Relaxed point defects in Si2Te2SSe (C2)

Each is one defect in a periodic cell, named by the atoms that it adds and removes. Nearby atoms may have rearranged, and its site needn't be the most stable one. Unless it was free, the lattice is the bulk crystal's, which may come from another functional.

Si in place of one Se atom (S8Se7Si17Te16, charge -1, atomic moments summing to 0.3 μB), relaxed in r2SCAN+rVV10:
48
Lattice="-8.5244 0 8.4832 -8.7046 0 -8.6293 -0.0901 -9.4535 -8.5562" pbc="T T T"
Te -8.848 -8.472 -15.077
Si -8.771 -4.741 -12.885
S -13.215 -8.453 -11.036
S -4.597 -8.411 -10.966
S -8.929 -3.661 -11.02
Te -8.641 -8.531 -10.714
Si -6.456 -7.326 -10.71
Si -10.803 -6.174 -8.754
Se -6.381 -6.294 -8.659
Si -12.905 -5.198 -8.742
Si -4.411 -5.121 -8.575
Si -8.719 -0.378 -8.634
Si -10.962 -7.277 -6.712
Te -13.072 -3.842 -6.589
Te -8.784 -8.563 -6.477
Te -4.444 -3.74 -6.483
Si -6.654 -2.579 -6.492
Si -2.366 -7.333 -6.414
S -12.845 -8.378 -6.264
S -4.219 -8.441 -6.174
S -8.506 -3.681 -6.243
Te -10.801 -6.029 -4.466
Si -12.972 -9.433 -4.402
Te -15.11 -5.994 -4.366
Si -8.65 -4.771 -4.369
Te -6.544 -1.246 -4.373
Si -12.966 -0.057 -4.364
Te -6.461 -6.022 -4.33
Te -2.254 -6.003 -4.282
Te -10.782 -1.306 -4.346
S -8.78 -3.726 -2.469
Te -8.585 -8.486 -2.184
Si -6.367 -7.332 -2.175
Te -12.846 -3.809 -2.218
Si -10.638 -2.637 -2.211
Te -4.34 -3.657 -2.131
Si -2.108 -2.587 -2.145
Se -6.284 -6.262 -0.182
Se -10.581 -1.599 -0.172
Se -1.97 -1.565 -0.085
Se -15.266 -1.541 -0.053
Se -10.972 -6.301 0.024
Se -6.665 -1.604 0.034
Si -8.613 -0.41 -0.034
Si -6.551 -2.656 2.07
S -8.454 -3.699 2.337
Te -6.432 -1.317 4.205
Te -10.704 -1.23 4.218

Si in place of one Te atom (S8Se8Si17Te15, charge -2), loosely relaxed in r2SCAN+rVV10:
48
Lattice="-8.5244 0 8.4832 -8.7046 0 -8.6293 -0.0901 -9.4535 -8.5562" pbc="T T T"
Te -8.696 -8.371 -14.962
Si -8.824 -4.642 -12.742
S -4.493 -8.356 -11.181
S -13.264 -8.569 -11.03
S -8.897 -3.561 -10.933
Si -6.412 -7.409 -10.737
Te -8.639 -8.559 -10.645
Se -11.046 -6.166 -8.75
Se -6.271 -6.493 -8.631
Si -4.36 -5.211 -8.532
Si -8.701 -0.448 -8.398
Se -10.465 -1.826 -8.227
Si -11.018 -7.309 -6.748
Te -13.186 -3.881 -6.635
Si -6.544 -2.619 -6.468
Si -9.133 -8.66 -6.399
S -13.09 -7.941 -6.439
Te -4.387 -3.874 -6.414
Si -2.275 -7.351 -6.31
S -4.13 -8.474 -6.161
S -8.396 -3.707 -6.205
Si -12.876 -9.215 -4.735
Te -10.821 -5.909 -4.599
Si -8.595 -4.82 -4.362
Te -10.798 -1.398 -4.374
Te -6.326 -1.213 -4.417
Si -12.958 -0.118 -4.375
Te -6.488 -6.177 -4.325
Te -15.2 -5.948 -4.283
Te -2.266 -5.992 -4.198
S -8.744 -3.766 -2.47
Si -6.485 -7.525 -2.209
Te -12.864 -3.923 -2.195
Si -10.642 -2.731 -2.247
Te -8.732 -8.843 -2.148
Te -4.124 -3.378 -2.148
Si -1.87 -2.016 -1.97
Se -6.319 -6.227 -0.36
Si -4.309 -4.985 -0.273
Se -10.691 -1.668 -0.251
Se -6.84 -1.614 0.037
Se -15.173 -1.513 0.031
Se -10.897 -6.346 0.104
Si -8.802 -0.379 0.112
Si -6.661 -2.673 2.034
S -8.526 -3.745 2.38
Te -10.556 -0.899 3.461
Te -6.448 -1.334 4.154

Si in place of one Te atom (S8Se8Si17Te15, charge -1, atomic moments summing to 0.5 μB), loosely relaxed in r2SCAN+rVV10:
48
Lattice="-8.5244 0 8.4832 -8.7046 0 -8.6293 -0.0901 -9.4535 -8.5562" pbc="T T T"
Te -8.801 -8.457 -15.042
Si -8.788 -4.75 -12.834
S -13.197 -8.461 -11.068
S -4.528 -8.423 -11.044
S -8.907 -3.648 -10.992
Si -6.435 -7.419 -10.674
Te -8.645 -8.566 -10.547
Si -12.96 -5.088 -8.723
Se -6.31 -6.391 -8.625
Se -11.022 -6.295 -8.635
Si -4.385 -5.136 -8.575
Si -8.686 -0.333 -8.614
Si -10.95 -7.443 -6.62
Te -13.085 -3.842 -6.547
Te -4.426 -3.744 -6.488
Si -6.631 -2.575 -6.51
Si -2.331 -7.334 -6.4
Si -9.039 -8.743 -6.284
S -13.006 -8.169 -6.324
S -8.494 -3.655 -6.276
S -4.192 -8.441 -6.212
Si -12.914 -9.343 -4.545
Te -10.807 -5.968 -4.533
Te -6.462 -6.037 -4.389
Si -8.634 -4.76 -4.406
Te -10.792 -1.311 -4.364
Te -6.422 -1.258 -4.377
Si -12.96 -0.054 -4.404
Te -15.168 -6.048 -4.296
Te -2.258 -6.018 -4.262
S -8.764 -3.712 -2.508
Si -10.659 -2.679 -2.252
Te -8.57 -8.454 -2.177
Si -6.336 -7.331 -2.245
Te -12.883 -3.86 -2.243
Si -2.022 -2.444 -2.204
Te -4.248 -3.629 -2.138
Se -6.254 -6.241 -0.24
Se -10.658 -1.654 -0.229
Se -15.235 -1.506 -0.051
Se -1.936 -1.51 -0.09
Se -10.927 -6.282 0.045
Se -6.778 -1.631 0.069
Si -8.748 -0.415 0.202
Si -6.586 -2.671 2.071
S -8.452 -3.762 2.358
Te -10.515 -0.978 3.89
Te -6.434 -1.308 4.182
